Relaxed point defects in DyGaO3 (Pnma)

Each is one defect in a periodic cell, named by the atoms that it adds and removes. Nearby atoms may have rearranged, and its site needn't be the most stable one. Unless it was free, the lattice is the bulk crystal's, which may come from another functional.

One Dy vacancy (Dy15Ga16O48, charge -3), loosely relaxed in r2SCAN:
79
Lattice="0 0 10.4876 -5.5326 -7.5368 5.2438 5.5326 -7.5368 5.2438" pbc="T T T"
Ga -2.768 -3.78 2.635
Dy -0.376 -1.841 2.701
O 1.07 -3.385 3.62
O -1.644 -3.307 4.184
O -0.246 -5.655 4.671
Ga -0.009 -3.76 5.232
Ga -5.497 -7.486 5.3
Dy -2.422 -5.653 5.405
Dy 3.22 -5.655 5.416
O 0.202 -1.88 5.819
O -3.744 -7.275 6.136
O 1.658 -7.115 6.252
O 1.657 -4.194 6.251
O 4.374 -7.22 6.769
O -1.081 -7.142 6.832
O -1.08 -4.167 6.831
O -2.591 -9.424 7.309
O 2.941 -9.439 7.324
Dy 0.339 -5.654 7.76
Ga -2.895 -7.491 7.864
Ga 2.793 -7.524 7.851
Dy -0.41 -9.417 7.966
Dy -0.411 -1.892 7.966
O -2.84 -5.654 8.381
O 2.53 -5.654 8.407
O 1.075 -10.879 8.875
O 1.093 -7.948 8.881
O 1.092 -3.36 8.88
O -4.379 -8.085 8.96
O -1.671 -10.877 9.443
O -1.676 -7.946 9.465
O 3.862 -7.934 9.466
O -1.678 -3.363 9.465
O -0.172 -13.191 9.876
O -0.186 -5.654 9.925
Dy -3.12 -9.445 10.399
Dy 2.387 -9.435 10.396
Ga -5.495 -7.509 10.441
Ga 0.036 -11.359 10.545
Ga 0.004 -7.531 10.486
Dy -2.411 -5.655 10.518
Dy 3.203 -5.654 10.532
Ga 0.003 -3.778 10.485
O 0.191 -9.397 11.043
O 0.191 -1.912 11.042
O 1.789 -11.569 11.379
O -3.821 -7.119 11.525
O 1.695 -7.102 11.502
O 1.695 -4.206 11.502
O -1.159 -11.628 12.014
O 4.442 -7.162 12.106
O -1.084 -7.106 12.085
O -1.083 -4.202 12.084
O -2.592 -9.406 12.567
O 2.941 -9.421 12.553
Dy 0.395 -5.655 13.023
Ga 2.638 -11.353 13.106
Ga -2.741 -11.322 13.094
Ga -2.767 -7.529 13.125
Ga 2.772 -7.531 13.114
Ga 2.773 -3.777 13.113
Dy -0.376 -9.466 13.189
O -2.969 -5.654 13.719
O 2.58 -5.654 13.712
O -4.458 -7.966 14.118
O 1.069 -7.923 14.108
O 1.154 -10.759 14.203
O -1.671 -10.913 14.708
O -1.643 -8.002 14.673
O 3.862 -7.968 14.687
O -0.159 -13.191 15.377
Dy -3.146 -9.412 15.64
Dy 2.412 -9.399 15.643
Ga 0.038 -11.337 15.682
Ga -0.008 -7.55 15.722
O 0.202 -9.431 16.307
O 1.711 -11.726 16.767
O -1.09 -11.683 17.348
Dy 0.37 -13.19 18.187

One Dy vacancy (Dy15Ga16O48, charge -2, atomic moments summing to 0.8 μB), loosely relaxed in r2SCAN:
79
Lattice="0 0 10.4876 -5.5326 -7.5368 5.2438 5.5326 -7.5368 5.2438" pbc="T T T"
Ga -2.756 -3.771 2.63
Dy -0.359 -1.869 2.726
O 1.081 -3.39 3.635
O -1.644 -3.305 4.187
O -0.227 -5.655 4.666
Ga -0.008 -3.767 5.244
Ga -5.461 -7.473 5.258
Dy 3.158 -5.654 5.332
Dy -2.408 -5.654 5.392
O 0.198 -1.881 5.813
O -3.746 -7.267 6.133
O 1.665 -7.111 6.263
O 1.664 -4.197 6.262
O -1.082 -7.147 6.832
O 4.368 -7.143 6.758
O -1.082 -4.162 6.832
O -2.597 -9.423 7.327
O 2.978 -9.397 7.305
Dy 0.317 -5.654 7.778
Ga -2.9 -7.481 7.864
Ga 2.751 -7.514 7.883
Ga 2.752 -3.794 7.881
Dy -0.412 -9.41 7.961
Dy -0.412 -1.899 7.961
O -2.837 -5.654 8.386
O 2.52 -5.654 8.434
O 1.091 -10.866 8.857
O 1.08 -7.956 8.89
O 1.081 -3.352 8.89
O -4.386 -8.075 8.954
O -1.674 -10.907 9.474
O -1.678 -7.95 9.464
O 3.867 -7.926 9.455
O -1.679 -3.359 9.463
O -0.178 -13.192 9.854
O -0.192 -5.654 9.942
Dy -3.125 -9.439 10.393
Dy 2.392 -9.426 10.405
Ga -5.498 -7.511 10.441
Ga 0.071 -11.373 10.502
Ga -0.008 -7.544 10.491
Dy -2.407 -5.654 10.52
Ga -0.009 -3.764 10.491
Dy 3.189 -5.654 10.56
O 0.182 -9.429 11.052
O 0.182 -1.879 11.052
O 1.787 -11.577 11.376
O -3.81 -7.137 11.519
O 1.687 -7.126 11.501
O 1.687 -4.182 11.501
O -1.163 -11.705 12.002
O 4.444 -7.173 12.113
O -1.079 -7.125 12.093
O -1.08 -4.183 12.093
O -2.554 -9.448 12.549
O 2.935 -9.423 12.57
Dy 0.382 -5.654 13.005
Ga 2.631 -11.364 13.107
Ga -2.755 -7.537 13.119
Ga 2.77 -7.538 13.105
Dy -0.359 -9.44 13.213
O -2.96 -5.654 13.707
O 2.575 -5.655 13.665
O -4.441 -7.979 14.101
O 1.081 -7.918 14.123
O 1.147 -10.769 14.197
O -1.666 -10.92 14.698
O -1.643 -8.004 14.675
O 3.858 -7.939 14.717
O -0.158 -13.191 15.406
Dy -3.141 -9.421 15.65
Dy 2.408 -9.407 15.636
Ga 0.034 -11.334 15.684
Ga -0.007 -7.542 15.733
O 0.198 -9.428 16.301
O 1.721 -11.708 16.763
O -1.089 -11.673 17.356
Dy 0.389 -13.191 18.162
Ga -2.763 -11.308 18.35

One Ga vacancy (Dy16Ga15O48, charge -3), loosely relaxed in r2SCAN:
79
Lattice="0 0 10.4876 -5.5326 -7.5368 5.2438 5.5326 -7.5368 5.2438" pbc="T T T"
Dy -0.378 -1.808 2.536
O 1.061 -3.322 3.629
O -1.661 -3.34 4.208
O -0.206 -5.643 4.713
Ga 0.001 -0.001 5.243
Dy 3.316 -5.869 5.347
Dy -2.422 -5.678 5.315
Ga -0.007 -3.729 5.26
O 0.203 -1.882 5.909
O 1.717 -4.233 6.231
O -3.691 -7.161 6.318
O 1.667 -7.165 6.287
O -1.128 -4.242 6.81
O -1.013 -7.173 6.883
O 4.346 -7.184 6.999
O -2.573 -9.446 7.282
O 2.925 -9.441 7.334
Dy 0.39 -5.623 7.709
Dy -0.37 -9.443 7.917
Ga -2.715 -7.54 7.89
Ga 2.743 -7.53 7.947
Ga -2.765 -3.77 7.865
Ga 2.767 -3.77 7.865
Dy -0.398 -1.728 8.168
O -2.963 -5.654 8.448
O 2.509 -5.64 8.49
O 1.079 -3.336 8.833
O 1.104 -10.862 8.9
O -4.459 -7.981 8.875
O 1.082 -7.993 8.917
O -1.659 -10.818 9.435
O -1.665 -7.978 9.469
O -1.697 -3.369 9.461
O 3.811 -7.944 9.566
O -0.206 -5.662 9.869
O -0.135 -13.075 10.01
Dy 2.402 -9.459 10.397
Dy -3.176 -9.435 10.373
Ga -0.034 -11.263 10.506
Ga 0.001 -7.538 10.487
Ga 0.036 -3.814 10.467
Dy -2.4 -5.617 10.577
Dy 3.177 -5.641 10.6
O 0.138 -2.001 10.961
O 0.208 -9.415 11.105
O -3.81 -7.132 11.408
O 1.699 -11.708 11.512
O 1.666 -7.098 11.506
O 1.661 -4.257 11.538
O -1.077 -11.74 12.14
O -1.08 -7.083 12.056
O 4.461 -7.095 12.099
O -1.102 -4.213 12.073
O -2.508 -9.436 12.484
O 2.964 -9.422 12.525
Dy 0.397 -13.348 12.807
Ga -2.741 -7.546 13.026
Ga 2.717 -7.536 13.085
Dy 0.371 -5.633 13.056
Ga -2.765 -3.769 13.108
Ga 2.768 -3.77 13.109
Dy -0.389 -9.453 13.265
O -2.923 -5.635 13.638
O 2.574 -5.63 13.692
O -4.344 -7.892 13.974
O 1.015 -7.904 14.091
O 1.129 -10.836 14.162
O -1.716 -10.843 14.742
O -1.665 -7.911 14.687
O 3.693 -7.914 14.657
O -0.201 -13.194 15.066
Dy -3.312 -9.207 15.628
Ga 0.008 -11.346 15.714
Dy 2.423 -9.398 15.657
Ga 0.001 -7.538 15.731
O 0.208 -9.433 16.261
O 1.663 -11.736 16.765
O -1.06 -11.754 17.344
Dy 0.38 -13.266 18.436

One Ga vacancy (Dy16Ga15O48, charge -2, atomic moments summing to 0.9 μB), loosely relaxed in r2SCAN:
79
Lattice="0 0 10.4876 -5.5326 -7.5368 5.2438 5.5326 -7.5368 5.2438" pbc="T T T"
Dy -0.376 -1.827 2.592
O 1.067 -3.327 3.636
O -1.658 -3.336 4.205
O -0.203 -5.643 4.718
Ga 0.001 -0.001 5.243
Dy 3.284 -5.847 5.325
Dy -2.415 -5.682 5.327
Ga -0.007 -3.733 5.264
O 0.198 -1.88 5.901
O 1.717 -4.222 6.236
O -3.691 -7.163 6.322
O 1.674 -7.165 6.28
O -1.127 -4.233 6.816
O -1.01 -7.175 6.885
O 4.363 -7.19 6.981
O -2.568 -9.449 7.298
O 2.927 -9.443 7.328
Dy 0.385 -5.626 7.706
Dy -0.368 -9.443 7.914
Ga -2.711 -7.541 7.894
Ga 2.726 -7.548 7.928
Ga -2.766 -3.77 7.865
Ga 2.767 -3.77 7.865
Dy -0.42 -1.742 8.14
O -2.955 -5.653 8.453
O 2.525 -5.651 8.466
O 1.079 -3.325 8.848
O 1.102 -10.871 8.903
O -4.45 -7.979 8.888
O 1.084 -7.996 8.916
O -1.65 -10.851 9.445
O -1.664 -7.986 9.477
O 3.827 -7.946 9.528
O -1.69 -3.356 9.46
O -0.21 -5.662 9.865
O -0.142 -13.088 9.982
Dy 2.406 -9.452 10.394
Dy -3.172 -9.443 10.381
Ga -0.015 -11.261 10.518
Ga 0.001 -7.538 10.487
Ga 0.018 -3.817 10.455
Dy -2.404 -5.624 10.579
Dy 3.174 -5.633 10.592
O 0.146 -1.991 10.99
O 0.212 -9.415 11.108
O -3.826 -7.13 11.446
O 1.692 -11.721 11.514
O 1.666 -7.089 11.497
O 1.653 -4.226 11.528
O -1.077 -11.751 12.125
O -1.082 -7.08 12.057
O 4.452 -7.096 12.086
O -1.099 -4.205 12.07
O -2.524 -9.424 12.508
O 2.956 -9.423 12.52
Dy 0.42 -13.336 12.834
Ga -2.723 -7.526 13.046
Ga 2.712 -7.534 13.08
Dy 0.369 -5.633 13.06
Ga -2.765 -3.77 13.108
Ga 2.767 -3.77 13.109
Dy -0.383 -9.45 13.267
O -2.925 -5.633 13.645
O 2.569 -5.627 13.676
O -4.362 -7.884 13.994
O 1.012 -7.901 14.089
O 1.128 -10.843 14.158
O -1.716 -10.853 14.737
O -1.673 -7.911 14.694
O 3.693 -7.914 14.652
O -0.196 -13.195 15.073
Dy 2.416 -9.394 15.647
Ga 0.008 -11.342 15.709
Dy -3.281 -9.231 15.65
Ga 0.001 -7.538 15.731
O 0.204 -9.432 16.256
O 1.66 -11.739 16.768
O -1.065 -11.749 17.337
Dy 0.378 -13.247 18.379

One interstitial O atom (Dy16Ga16O49, charge -2), loosely relaxed in r2SCAN:
81
Lattice="0 0 10.4876 -5.5326 -7.5368 5.2438 5.5326 -7.5368 5.2438" pbc="T T T"
Ga 2.745 -3.771 2.647
Dy -0.241 -1.788 2.56
O 1.115 -3.331 3.648
O -1.44 -3.017 3.79
O -0.327 -5.606 4.731
Ga -0.044 -7.506 5.239
Dy -2.661 -5.826 5.256
Dy 3.135 -5.611 5.34
Ga -0.264 -3.724 5.343
O -2.188 -3.836 5.75
O 0.132 -1.854 5.87
O 1.653 -7.078 6.223
O 1.703 -4.137 6.218
O -3.942 -7.3 6.337
O -1.154 -7.098 6.824
O 4.434 -7.097 6.81
O 2.979 -9.346 7.141
O -2.593 -9.424 7.351
O -0.638 -3.998 7.378
Dy 0.428 -5.734 7.74
Ga -2.658 -3.851 7.694
Ga 2.764 -7.558 7.822
Ga -2.751 -7.537 7.912
Ga 2.741 -3.749 7.851
Dy -0.374 -9.467 8.008
Dy -0.373 -1.901 8.071
O -2.956 -5.673 8.423
O 2.598 -5.656 8.417
O 1.096 -7.971 8.847
O 1.154 -10.898 8.916
O -4.443 -7.918 8.952
O 1.245 -3.271 8.999
O -1.653 -10.902 9.486
O -1.653 -8.001 9.484
O 3.858 -7.829 9.457
O -1.75 -3.398 9.534
O -0.213 -13.202 9.82
O -0.165 -5.684 9.88
Dy -3.217 -9.495 10.383
Dy 2.542 -9.442 10.375
Ga 0.004 -3.803 10.427
Ga 0.008 -11.341 10.522
Ga 0.038 -7.554 10.493
Ga 5.512 -7.547 10.537
Dy -2.376 -5.607 10.569
Dy 3.127 -5.634 10.576
O 0.15 -1.891 10.883
O 0.286 -9.448 11.048
O -3.85 -7.105 11.501
O 1.678 -7.088 11.511
O 1.671 -4.171 11.528
O 1.301 -12.048 11.698
O -1.076 -4.239 11.984
O -1.179 -11.725 12.097
O -1.059 -7.118 12.075
O 4.418 -7.094 12.112
O -2.547 -9.403 12.515
O 2.922 -9.399 12.626
Dy 0.279 -13.216 13.138
Ga -2.739 -7.536 13.051
Ga 2.743 -7.516 13.107
Dy 0.326 -5.594 13.079
Dy -0.354 -9.451 13.174
O -2.905 -5.605 13.575
O 2.53 -5.646 13.685
O -4.387 -7.868 14.134
O 1.029 -7.913 14.12
O 1.057 -10.881 14.153
O -1.655 -10.889 14.717
O -1.696 -7.952 14.687
O 3.825 -7.926 14.709
O -0.181 -13.159 15.317
Dy 2.35 -9.429 15.526
Ga -0.01 -11.255 15.747
Dy -3.133 -9.424 15.661
Ga 5.494 -7.508 15.688
O 0.159 -9.379 16.326
O 1.673 -11.67 16.757
O -1.093 -11.666 17.372
Dy 0.415 -13.157 18.179
Ga 2.829 -11.215 18.282

One interstitial O atom (Dy16Ga16O49, charge -1, atomic moments summing to 0.9 μB), loosely relaxed in r2SCAN:
81
Lattice="0 0 10.4876 -5.5326 -7.5368 5.2438 5.5326 -7.5368 5.2438" pbc="T T T"
Ga 2.761 -3.769 2.643
Ga -2.71 -3.702 2.63
Dy -0.271 -1.807 2.608
O 1.129 -3.326 3.656
O -1.434 -3.067 3.964
O -0.322 -5.601 4.72
Ga -0.011 -7.507 5.247
Dy -2.592 -5.905 5.28
Dy 3.157 -5.617 5.332
Ga -0.083 -3.729 5.276
O -2.618 -3.806 5.614
O 0.19 -1.844 5.862
O 1.66 -7.067 6.244
O 1.704 -4.149 6.226
O -3.931 -7.316 6.324
O -1.122 -7.112 6.84
O 4.436 -7.12 6.796
O -0.809 -4.021 7.11
O 2.989 -9.365 7.24
O -2.589 -9.427 7.338
Ga -2.734 -3.809 7.747
Ga 2.765 -7.528 7.822
Dy 0.411 -5.667 7.753
Ga -2.75 -7.542 7.907
Dy -0.375 -9.439 7.984
Dy -0.385 -1.92 8.023
O -2.96 -5.67 8.413
O 2.601 -5.645 8.42
O 1.11 -10.885 8.876
O -4.435 -7.916 8.943
O 1.096 -7.94 8.859
O 1.175 -3.336 8.934
O 3.907 -7.8 9.429
O -1.656 -10.899 9.481
O -1.655 -7.988 9.482
O -1.71 -3.395 9.485
O -0.2 -13.21 9.828
O -0.185 -5.669 9.896
Dy -3.161 -9.462 10.396
Dy 2.484 -9.284 10.355
Ga 0.015 -11.328 10.489
Ga -5.525 -7.542 10.55
Ga 0.011 -7.54 10.49
Ga 0.002 -3.799 10.458
Dy -2.388 -5.6 10.57
Dy 3.149 -5.621 10.586
O 0.148 -1.909 10.923
O 0.268 -9.444 11.05
O -3.833 -7.097 11.512
O 1.688 -7.102 11.495
O 1.675 -4.17 11.523
O 1.292 -12.057 11.722
O -1.082 -4.211 12.034
O -1.156 -11.746 12.086
O -1.061 -7.118 12.084
O 4.424 -7.098 12.107
O -2.535 -9.41 12.53
O 2.923 -9.396 12.591
Ga -2.764 -11.289 13.093
Ga -2.743 -7.542 13.069
Ga 2.754 -7.52 13.117
Dy 0.339 -5.616 13.06
Dy 0.264 -13.266 13.159
Dy -0.342 -9.441 13.186
O -2.918 -5.619 13.618
O 2.538 -5.644 13.677
O -4.393 -7.922 14.13
O 1.049 -7.906 14.127
O 1.097 -10.864 14.161
O -1.652 -10.893 14.715
O -1.685 -7.962 14.704
O 3.833 -7.946 14.706
O -0.152 -13.151 15.322
Dy -3.152 -9.449 15.649
Dy 2.392 -9.44 15.588
Ga 5.504 -7.528 15.678
Ga 0.007 -11.251 15.751
O 0.192 -9.38 16.314
O 1.699 -11.658 16.765
O -1.09 -11.668 17.359
Dy 0.41 -13.148 18.19

One interstitial Dy atom (Dy17Ga16O48, charge +3), loosely relaxed in r2SCAN:
81
Lattice="0 0 10.4876 -5.5326 -7.5368 5.2438 5.5326 -7.5368 5.2438" pbc="T T T"
Dy -0.321 -1.802 2.687
O 1.135 -3.242 3.665
O -1.602 -3.329 4.159
O -0.031 -5.653 4.626
Dy -2.153 -5.653 5.156
Dy 3.122 -5.652 5.22
Ga 0.071 -3.73 5.202
O 0.229 -1.856 5.761
O -3.641 -7.221 6.035
O 1.703 -7.102 6.252
O 1.704 -4.201 6.253
O -1.01 -7.175 6.775
O 4.51 -7.051 6.801
O -1.01 -4.131 6.774
O -2.589 -9.394 7.288
O 3.011 -9.409 7.289
Ga 2.564 -7.665 7.831
Ga -2.674 -7.558 7.822
Dy 0.264 -5.653 7.773
Ga -2.675 -3.747 7.82
Ga 2.564 -3.639 7.833
Ga -2.81 -11.216 7.907
Dy -0.383 -9.448 7.901
Dy -0.383 -1.856 7.899
O -2.773 -5.652 8.249
O 2.384 -5.652 8.557
O 1.1 -10.897 8.807
O -4.479 -7.733 8.791
O 1.058 -8.023 8.901
O 1.057 -3.28 8.901
O -1.652 -7.945 9.418
O 3.859 -7.778 9.41
O -1.653 -3.361 9.417
O -1.71 -10.902 9.492
O -0.187 -5.652 9.943
O -0.101 -13.19 9.954
Ga -0.026 -0.07 10.349
Ga -0.025 -11.236 10.351
Dy -3.092 -9.35 10.391
Dy 2.422 -9.436 10.365
Ga -0.009 -7.557 10.477
Dy -2.395 -5.652 10.512
Ga -0.009 -3.747 10.475
Ga -5.481 -7.555 10.552
O 0.209 -9.457 11.026
O 0.208 -1.847 11.026
Dy 3.061 -5.652 11.059
O 1.891 -11.621 11.279
O -3.789 -7.165 11.478
O 1.624 -4.108 11.549
O 1.623 -7.195 11.55
O -1.023 -11.791 12.045
O -1.095 -7.14 12.036
O -1.095 -4.164 12.035
O 4.44 -7.219 12.184
Dy 0.918 -13.191 12.252
O -2.521 -9.433 12.532
O 2.944 -9.448 12.53
Dy 0.311 -5.652 12.939
Ga -2.718 -7.545 13.079
Ga -2.719 -3.759 13.079
Dy -0.321 -9.503 13.173
Ga 2.721 -7.626 13.15
O 2.576 -5.652 13.52
O -2.894 -5.652 13.599
Dy -1.127 -13.189 13.77
O 1.053 -11.108 14.035
O -4.432 -7.944 14.049
O 1.135 -8.065 14.153
O -1.603 -7.977 14.647
O -1.674 -11.063 14.654
O 3.822 -7.941 14.735
O -0.178 -13.189 15.649
Dy 2.441 -9.493 15.635
Dy -3.112 -9.405 15.61
Ga 0.071 -7.576 15.689
Ga 0.05 -11.285 15.796
O 0.229 -9.449 16.25
O 1.743 -11.676 16.722
O -1.092 -11.622 17.428
Dy 0.442 -13.189 18.198

One interstitial Dy atom (Dy17Ga16O48, charge +2, atomic moments summing to 1.2 μB), loosely relaxed in r2SCAN:
81
Lattice="0 0 10.4876 -5.5326 -7.5368 5.2438 5.5326 -7.5368 5.2438" pbc="T T T"
Dy -0.322 -1.798 2.683
O 1.126 -3.249 3.654
O -1.597 -3.3 4.156
O -0.081 -5.652 4.622
Dy -2.19 -5.652 5.204
Ga 0.06 -3.736 5.196
Dy 3.14 -5.652 5.259
O 0.233 -1.875 5.787
O -3.648 -7.325 6.011
O 1.697 -7.116 6.22
O 1.697 -4.189 6.22
O -1.025 -7.166 6.777
O 4.496 -7.081 6.796
O -1.025 -4.139 6.778
O -2.595 -9.408 7.289
O 3.011 -9.385 7.311
Ga -2.724 -7.562 7.81
Ga 2.622 -7.598 7.814
Dy 0.295 -5.654 7.759
Ga -2.723 -3.743 7.811
Ga 2.62 -3.706 7.814
Ga -2.805 -11.241 7.905
Dy -0.393 -9.411 7.914
Dy -0.393 -1.892 7.915
O -2.843 -5.652 8.209
O 2.447 -5.652 8.423
O 1.092 -10.867 8.798
O -4.487 -7.764 8.828
O 1.072 -7.973 8.882
O 1.071 -3.331 8.882
O -1.673 -7.929 9.41
O -1.673 -3.375 9.411
O -1.71 -10.885 9.49
O 3.879 -7.76 9.451
O -0.098 -13.189 9.942
O -0.213 -5.653 9.921
Ga -0.03 -11.2 10.345
Ga -0.03 -0.105 10.347
Dy -3.095 -9.361 10.405
Dy 2.414 -9.402 10.356
Ga -0.02 -7.536 10.469
Dy -2.434 -5.653 10.481
Ga -0.019 -3.769 10.468
Ga -5.481 -7.58 10.594
O 0.188 -9.415 11.01
Dy 3.073 -5.652 10.957
O 0.188 -1.89 11.011
O 1.885 -11.516 11.255
O -3.764 -7.195 11.496
O 1.626 -7.173 11.54
O 1.626 -4.132 11.54
O -1.037 -11.761 12.038
O -1.098 -7.128 12.038
O -1.097 -4.177 12.038
Dy 0.881 -13.188 12.105
O 4.438 -7.229 12.201
O 2.938 -9.434 12.533
O -2.522 -9.456 12.554
Dy 0.323 -5.653 12.941
Ga -2.715 -7.551 13.093
Ga 2.727 -7.601 13.149
Ga -2.713 -3.754 13.093
Dy -0.323 -9.507 13.169
O -2.912 -5.652 13.633
O 2.569 -5.652 13.576
Dy -0.949 -13.188 13.877
O -4.441 -7.974 14.043
O 1.046 -11.078 14.071
O 1.126 -8.056 14.141
O -1.598 -8.006 14.643
O -1.653 -11.081 14.694
O 3.822 -7.956 14.735
Dy -3.119 -9.44 15.6
Dy 2.438 -9.48 15.65
Ga 0.059 -7.569 15.682
O -0.061 -13.189 15.781
Ga 0.054 -11.262 15.837
O 0.234 -9.43 16.274
O 1.77 -11.646 16.739
O -1.094 -11.613 17.444
Dy 0.436 -13.189 18.188

One interstitial Ga atom (Dy16Ga17O48, charge +3), loosely relaxed in r2SCAN:
81
Lattice="0 0 10.4876 -5.5326 -7.5368 5.2438 5.5326 -7.5368 5.2438" pbc="T T T"
Ga 2.729 -3.794 2.643
Dy -0.326 -1.866 2.634
O 1.079 -3.297 3.728
O -1.734 -3.378 4.262
O -0.229 -5.784 4.543
Ga 0.348 -4.182 5.175
Ga -5.488 -7.504 5.289
Dy 3.168 -5.777 5.298
Dy -2.427 -5.648 5.335
Ga -1.242 -2.31 5.68
O 0.41 -1.766 6.071
O 1.666 -7.185 6.23
O -3.884 -7.094 6.303
O 1.755 -4.361 6.328
O -0.982 -4.102 6.667
O -1.11 -7.111 6.804
O 4.456 -7.195 6.907
O -2.674 -9.423 7.322
O 2.941 -9.411 7.385
Ga 2.74 -7.549 7.825
Dy 0.352 -5.703 7.837
Dy -0.489 -9.438 7.871
Ga -2.802 -7.516 7.858
Ga 2.787 -3.826 7.896
Dy -0.274 -1.842 8.267
O -2.929 -5.607 8.36
O 2.57 -5.764 8.495
O 0.974 -10.896 8.843
O 0.964 -7.912 8.816
O -4.457 -7.932 8.932
O 1.116 -3.441 8.916
O -1.724 -7.91 9.42
O -1.697 -3.333 9.405
O -1.734 -10.942 9.462
O 3.936 -8.226 9.686
O -0.196 -13.211 9.948
O -0.243 -5.635 9.967
Dy 1.922 -9.353 10.169
Dy -3.043 -9.392 10.422
Ga -0.105 -11.351 10.495
Ga -0.148 -7.5 10.474
Ga -5.437 -7.435 10.545
Dy -2.459 -5.58 10.547
Ga 0.004 -3.793 10.511
Dy 3.125 -5.649 10.645
O 0.179 -1.884 10.936
O -0.057 -9.417 11.022
O 1.652 -11.645 11.467
O 1.618 -7.19 11.452
O -3.85 -7.008 11.557
O 1.635 -4.196 11.553
O -1.117 -11.771 12.1
O -1.167 -7.117 12.063
O 4.426 -7.055 12.113
O -1.104 -4.124 12.103
O 3.087 -9.446 12.318
O -2.617 -9.451 12.595
Dy 0.34 -5.722 12.887
Dy 0.363 -13.176 13.025
Ga 2.706 -11.279 13.093
Ga -2.776 -7.512 13.12
Ga 2.769 -7.54 13.074
Dy -0.425 -9.441 13.227
O 2.504 -5.669 13.659
O -2.97 -5.598 13.689
O 1.084 -10.895 14.105
O 1.138 -8.039 14.08
O -4.382 -7.893 14.197
O -1.685 -10.934 14.714
O -1.673 -7.979 14.683
O 3.839 -7.957 14.711
O -0.215 -13.183 15.166
Dy -3.095 -9.441 15.635
Ga -0.023 -11.312 15.716
Dy 2.359 -9.428 15.672
Ga -0.015 -7.583 15.698
O 0.141 -9.435 16.246
O 1.663 -11.648 16.731
O -1.122 -11.678 17.33
Dy 0.358 -13.13 18.277
Ga 2.737 -11.3 18.333

One interstitial Ga atom (Dy16Ga17O48, charge +1), loosely relaxed in r2SCAN:
81
Lattice="0 0 10.4876 -5.5326 -7.5368 5.2438 5.5326 -7.5368 5.2438" pbc="T T T"
Dy -0.357 -1.843 2.705
O 1.108 -3.294 3.648
O -1.613 -3.331 4.174
O -0.051 -5.661 4.611
Dy -2.137 -5.661 5.206
Ga 0.051 -3.744 5.221
Dy 3.073 -5.66 5.266
Ga 0.029 -0.052 5.337
O 0.21 -1.889 5.813
O -3.627 -7.219 6.016
O 1.648 -7.115 6.249
O 1.648 -4.205 6.248
O -1.03 -7.156 6.8
O 4.311 -7.184 6.773
O -1.03 -4.166 6.801
O -2.613 -9.38 7.284
O 2.952 -9.442 7.334
Ga 2.637 -7.611 7.817
Dy 0.3 -5.662 7.799
Ga -2.788 -3.806 7.849
Ga 2.636 -3.711 7.816
Ga -2.806 -11.245 7.885
Dy -0.418 -9.407 7.944
Ga -2.789 -7.517 7.852
Dy -0.418 -1.913 7.941
O -2.748 -5.661 8.346
O 2.541 -5.66 8.443
O 1.056 -10.889 8.847
O 1.076 -7.978 8.901
O -4.451 -7.911 8.907
O 1.075 -3.342 8.901
O -1.665 -7.948 9.444
O 3.893 -7.806 9.432
O -1.665 -3.375 9.443
O -1.719 -10.866 9.463
O -0.183 -13.197 9.925
O -0.162 -5.66 9.976
Ga -0.078 -11.253 10.414
Dy -3.12 -9.372 10.402
Dy 2.408 -9.437 10.358
Ga -0.016 -7.563 10.491
Dy -2.403 -5.662 10.538
Ga -0.02 -3.757 10.491
Dy 3.076 -5.66 10.832
O 0.208 -9.452 11.048
O 0.206 -1.868 11.047
O 1.907 -11.639 11.26
O -3.803 -7.168 11.514
O 1.65 -7.179 11.522
O 1.649 -4.14 11.523
Ga 1.014 -13.198 11.915
O -1.222 -11.674 12.018
O -1.091 -7.147 12.071
O -1.093 -4.177 12.07
O 4.417 -7.225 12.166
O 2.921 -9.478 12.527
O -2.58 -9.417 12.579
Dy 0.358 -5.661 12.943
Ga 2.729 -7.613 13.126
Ga -2.757 -7.547 13.11
Ga -2.758 -3.776 13.111
Dy -0.356 -9.478 13.192
Dy -0.737 -13.199 13.637
O -2.944 -5.661 13.649
O 2.575 -5.66 13.572
O -4.477 -7.968 14.089
O 1.109 -8.026 14.135
O 1.083 -10.946 14.15
O -1.641 -11.053 14.676
O -1.613 -7.991 14.662
O 3.813 -7.993 14.705
Dy 2.411 -9.487 15.644
Dy -3.126 -9.421 15.603
O -0.139 -13.198 15.677
Ga 0.053 -7.579 15.71
Ga 5.453 -7.604 15.653
Ga 0.027 -11.271 15.822
O 0.209 -9.433 16.301
O 1.729 -11.691 16.758
O -1.117 -11.631 17.41
Dy 0.388 -13.197 18.184
